Relaxed point defects in HfTi2N3 (Cmcm)

Each is one defect in a periodic cell, named by the atoms that it adds and removes. Nearby atoms may have rearranged, and its site needn't be the most stable one. Unless it was free, the lattice is the bulk crystal's, which may come from another functional.

One interstitial H atom (HHf8N24Ti16), relaxed in r2SCAN with the lattice free:
49
Lattice="2.1821 -6.5422 4.3585 4.3561 -13.0905 -0.0052 6.5428 6.5481 0.0107" pbc="T T T"
N 6.438 -3.303 0.973
N 8.823 -1.029 1.043
N 6.551 -11.997 1.069
Hf 4.365 -11.938 1.068
N 4.354 -9.782 1.072
Ti 6.549 -9.798 1.072
N 8.74 -9.781 1.06
Ti 4.387 -7.708 1.065
Ti 8.717 -7.713 1.075
N 6.552 -7.641 1.075
N 10.904 -7.633 1.072
Hf 2.191 -5.398 1.076
N 4.372 -5.45 1.071
Hf 6.549 -5.403 1.071
N 8.731 -5.434 1.092
Ti 4.338 -3.265 1.066
N 2.195 -3.239 1.081
Ti 8.696 -3.229 1.091
Ti 2.182 -1.168 1.08
Ti 6.592 -1.201 1.102
N 4.386 -1.092 1.076
N 6.557 1.082 1.088
Hf 4.382 1.156 1.073
Ti 6.592 3.295 1.101
H 7.591 -2.26 2.131
Ti 6.566 -16.357 3.247
N 6.554 -14.164 3.245
Hf 8.731 -14.221 3.246
N 4.373 -11.978 3.248
N 8.725 -11.976 3.247
Ti 6.552 -11.902 3.235
N 6.55 -9.829 3.243
Ti 8.696 -9.817 3.236
N 6.553 -5.429 3.25
Ti 6.561 -3.255 3.243
Ti 10.911 -11.895 3.266
Ti 4.405 -9.818 3.259
N 10.906 -9.827 3.271
Hf 6.557 -7.677 3.262
Hf 10.917 -7.675 3.258
N 4.368 -7.622 3.256
N 8.737 -7.618 3.269
N 2.197 -5.441 3.254
Ti 4.368 -5.353 3.262
Ti 8.742 -5.359 3.271
N 4.385 -3.283 3.256
N 8.825 -3.338 3.345
Hf 8.728 -1.145 3.256
N 6.516 -0.979 3.337
